Relaxed structures: F-43m CdS(110) on C2/c Ba2ZnO3(001)

4 cells of CdS(110) on 3 of Ba2ZnO3(001), with [1-11] along [310]; the film is strained by +5.0% and −3.4% in the plane and −0.1% along its normal. The learned potential PET-MAD placed the film on the substrate, for up to three pairs of terminations. DFT then relaxed up to 6 Å on each side of the interface, with the rest of the substrate held and the rest of the film rigid, and the same atoms of each slab alone.

The interface (36 Ba, 44 Cd, 54 O, 44 S and 18 Zn atoms), relaxed in r2SCAN+rVV10:
196
Lattice="8.7042 5.6641 0 -8.7042 5.6641 0 0 0 53.76" pbc="T T F"
O -5.098 4.355 6.822
O 0.705 4.355 6.822
O 6.508 4.355 6.822
Ba -2.625 4.28 7.137
Ba 3.178 4.28 7.137
Ba 0.277 9.944 7.137
O -2.887 1.947 7.986
O 2.915 1.947 7.986
O 0.014 7.611 7.986
Ba 0.329 2.322 8.197
Zn -5.451 5.685 8.155
Zn 0.351 5.685 8.155
Zn 6.154 5.685 8.155
Ba -2.573 7.986 8.197
Ba 3.23 7.986 8.197
O -6.741 4.572 9.314
O -0.938 4.572 9.314
O 4.865 4.572 9.314
O -3.797 5.615 9.28
O 2.006 5.615 9.28
O 7.809 5.615 9.28
Zn -8.001 5.649 10.399
Zn -2.198 5.649 10.399
Zn 3.605 5.649 10.399
Ba -2.217 2.306 10.584
Ba -5.118 7.97 10.584
Ba 0.684 7.97 10.584
O 0.956 1.919 10.797
O -1.946 7.583 10.797
O 3.857 7.583 10.797
Ba -5.111 4.479 11.506
Ba 0.692 4.479 11.506
Ba 6.494 4.479 11.506
O -2.364 4.546 12.041
O 3.439 4.546 12.041
O 0.537 10.21 12.041
O -4.957 6.782 12.903
O 0.846 6.782 12.903
O 6.649 6.782 12.903
Ba 0.7 1.177 13.415
Ba -2.201 6.841 13.415
Ba 3.602 6.841 13.415
O -5.401 3.725 14.138
O 0.402 3.725 14.138
O -2.5 9.389 14.138
Ba -2.198 3.339 14.386
Ba 3.605 3.339 14.386
Ba 0.703 9.003 14.386
Zn -5.11 5.641 14.519
Zn 0.693 5.641 14.519
Zn 6.495 5.641 14.519
O -3.471 5.631 15.605
O 2.332 5.631 15.605
O 8.135 5.631 15.605
O -6.372 6.741 15.605
O -0.569 6.741 15.605
O 5.234 6.741 15.605
Zn -7.634 5.641 16.692
Zn -1.831 5.641 16.692
Zn 3.972 5.641 16.692
Ba -4.743 3.339 16.825
Ba 1.059 3.339 16.825
Ba -1.842 9.003 16.825
O -1.54 3.725 17.073
O 4.263 3.725 17.073
O 1.361 9.389 17.073
Ba -4.74 6.841 17.796
Ba 1.063 6.841 17.796
Ba 6.865 6.841 17.796
O 0.917 1.118 18.308
O -1.985 6.782 18.308
O 3.818 6.782 18.308
O -4.577 4.546 19.17
O 1.226 4.546 19.17
O -1.676 10.21 19.17
Ba -1.858 4.483 19.698
Ba 3.959 4.498 19.726
Ba 1.061 10.145 19.693
O -2.025 1.88 20.45
O -4.981 7.623 20.373
O 0.801 7.599 20.39
Ba 1.039 2.338 20.605
Ba -1.851 7.989 20.628
Ba 3.967 7.989 20.573
Zn -4.759 5.707 20.795
Zn 1.035 5.672 20.788
Zn 6.872 5.616 20.866
O -6.019 4.563 21.819
O -0.25 4.574 21.842
O 2.634 5.644 21.89
O -3.167 5.703 21.932
O 5.599 4.596 22.033
O 8.414 5.502 22.116
Zn -1.475 5.763 22.935
Zn -7.212 5.727 22.97
Zn 4.256 5.75 23.041
O 4.596 7.661 23.025
Ba 1.51 7.935 23.03
O 1.795 1.968 23.051
Ba -1.575 2.202 23.111
O -1.115 7.671 23.128
Ba -4.414 8.1 23.094
Ba -4.336 4.312 23.998
Ba 1.197 4.193 24.07
Ba -1.271 9.84 24.186
O -1.642 4.483 24.396
O 3.726 4.626 24.541
O 1.582 10.196 24.524
S 0.273 1.736 26.113
S -4.011 6.829 26.059
S 0.722 6.86 26.066
Cd -1.623 5.69 26.17
Cd -6.527 5.763 26.214
S 5.005 7.517 26.195
Cd 3.202 5.799 26.289
Cd 6.961 6.382 27.114
Cd -3.907 8.353 28.053
Cd 0.594 8.366 28.069
S -1.671 9.774 28.118
S 2.775 4.238 28.249
Cd 0.527 3.075 28.282
S -6.142 4.308 28.265
S -1.664 4.365 28.343
Cd -3.902 3.142 28.361
S 0.443 1.429 30.258
Cd 7.025 5.631 30.281
Cd 2.712 5.734 30.308
Cd -6.075 5.772 30.336
S -3.877 7.093 30.284
S 0.539 7.093 30.286
S 4.891 7.081 30.27
Cd -1.667 5.823 30.386
Cd -3.854 2.882 32.361
Cd 0.498 2.882 32.361
S -6.03 4.236 32.361
S -1.678 4.236 32.361
S 2.674 4.236 32.361
Cd -3.854 8.547 32.361
Cd 0.498 8.547 32.361
S -1.678 9.9 32.361
S 0.498 1.404 34.432
Cd -6.031 5.715 34.432
Cd -1.678 5.715 34.432
Cd 2.674 5.715 34.432
Cd 7.026 5.715 34.432
S -3.854 7.068 34.432
S 0.498 7.068 34.432
S 4.85 7.068 34.432
Cd -3.854 2.882 36.504
Cd 0.498 2.882 36.504
S -6.03 4.236 36.504
S -1.678 4.236 36.504
S 2.674 4.236 36.504
Cd -3.854 8.547 36.504
Cd 0.498 8.547 36.504
S -1.678 9.9 36.504
S 0.498 1.404 38.575
Cd -6.031 5.715 38.575
Cd -1.678 5.715 38.575
Cd 2.674 5.715 38.575
Cd 7.026 5.715 38.575
S -3.854 7.068 38.575
S 0.498 7.068 38.575
S 4.85 7.068 38.575
Cd -3.854 2.882 40.647
Cd 0.498 2.882 40.647
S -6.03 4.236 40.647
S -1.678 4.236 40.647
S 2.674 4.236 40.647
Cd -3.854 8.547 40.647
Cd 0.498 8.547 40.647
S -1.678 9.9 40.647
S 0.502 1.441 42.742
Cd -6.027 5.756 42.666
Cd -1.675 5.756 42.666
Cd 2.677 5.756 42.666
Cd 7.029 5.756 42.666
S -3.85 7.105 42.742
S 0.502 7.105 42.742
S 4.854 7.105 42.742
S -6.025 4.258 44.737
S -1.673 4.258 44.737
S 2.68 4.258 44.737
S -1.673 9.922 44.737
Cd -3.849 2.92 44.867
Cd 0.503 2.92 44.867
Cd -3.849 8.584 44.867
Cd 0.503 8.584 44.867
Cd -6.024 6.158 46.375
Cd -1.672 6.158 46.375
Cd 2.681 6.158 46.375
Cd 7.033 6.158 46.375
S 0.506 1.528 46.962
S -3.847 7.192 46.962
S 0.506 7.192 46.962
S 4.858 7.192 46.962

The strained slab of F-43m CdS(110) alone (44 Cd and 44 S atoms), relaxed in r2SCAN+rVV10:
88
Lattice="8.7042 5.6641 0 -8.7042 5.6641 0 0 0 34.56" pbc="T T F"
S 0.491 1.502 6.825
S -3.86 7.168 6.824
S 0.491 7.168 6.821
S 4.841 7.168 6.824
Cd -6.037 6.136 7.41
Cd -1.687 6.135 7.409
Cd 2.665 6.135 7.409
Cd 7.017 6.136 7.41
Cd -3.864 2.898 8.918
Cd 0.488 2.898 8.918
Cd -3.863 8.562 8.918
Cd 0.488 8.561 8.918
S -6.039 4.235 9.048
S -1.688 4.236 9.048
S 2.665 4.235 9.048
S -1.687 9.899 9.048
S 0.487 1.419 11.043
S -3.865 7.083 11.043
S 0.488 7.082 11.044
S 4.838 7.083 11.043
Cd -6.042 5.735 11.118
Cd -1.69 5.734 11.118
Cd 2.662 5.733 11.118
Cd 7.014 5.734 11.118
Cd -3.869 2.861 13.137
Cd 0.483 2.861 13.137
S -6.045 4.214 13.137
S -1.693 4.214 13.137
S 2.659 4.214 13.137
Cd -3.869 8.525 13.137
Cd 0.483 8.525 13.137
S -1.693 9.879 13.137
S 0.483 1.382 15.209
Cd -6.045 5.693 15.209
Cd -1.693 5.693 15.209
Cd 2.659 5.693 15.209
Cd 7.011 5.693 15.209
S -3.869 7.046 15.209
S 0.483 7.046 15.209
S 4.835 7.046 15.209
Cd -3.869 2.861 17.28
Cd 0.483 2.861 17.28
S -6.045 4.214 17.28
S -1.693 4.214 17.28
S 2.659 4.214 17.28
Cd -3.869 8.525 17.28
Cd 0.483 8.525 17.28
S -1.693 9.879 17.28
S 0.483 1.382 19.352
Cd -6.045 5.693 19.352
Cd -1.693 5.693 19.352
Cd 2.659 5.693 19.352
Cd 7.011 5.693 19.352
S -3.869 7.046 19.352
S 0.483 7.046 19.352
S 4.835 7.046 19.352
Cd -3.869 2.861 21.424
Cd 0.483 2.861 21.424
S -6.045 4.214 21.423
S -1.693 4.214 21.423
S 2.659 4.214 21.423
Cd -3.869 8.525 21.424
Cd 0.483 8.525 21.424
S -1.693 9.879 21.423
Cd -6.042 5.735 23.442
Cd -1.69 5.735 23.442
Cd 2.662 5.735 23.442
Cd 7.014 5.735 23.442
S 0.487 1.42 23.518
S -3.865 7.084 23.518
S 0.487 7.084 23.518
S 4.839 7.084 23.518
S -6.04 4.237 25.514
S -1.687 4.237 25.514
S 2.665 4.237 25.514
S -1.687 9.901 25.514
Cd -3.864 2.899 25.644
Cd 0.488 2.899 25.644
Cd -3.864 8.563 25.644
Cd 0.488 8.563 25.644
Cd -6.039 6.137 27.151
Cd -1.686 6.137 27.151
Cd 2.666 6.137 27.151
Cd 7.018 6.137 27.151
S 0.491 1.507 27.739
S -3.861 7.171 27.739
S 0.491 7.171 27.739
S 4.843 7.171 27.739
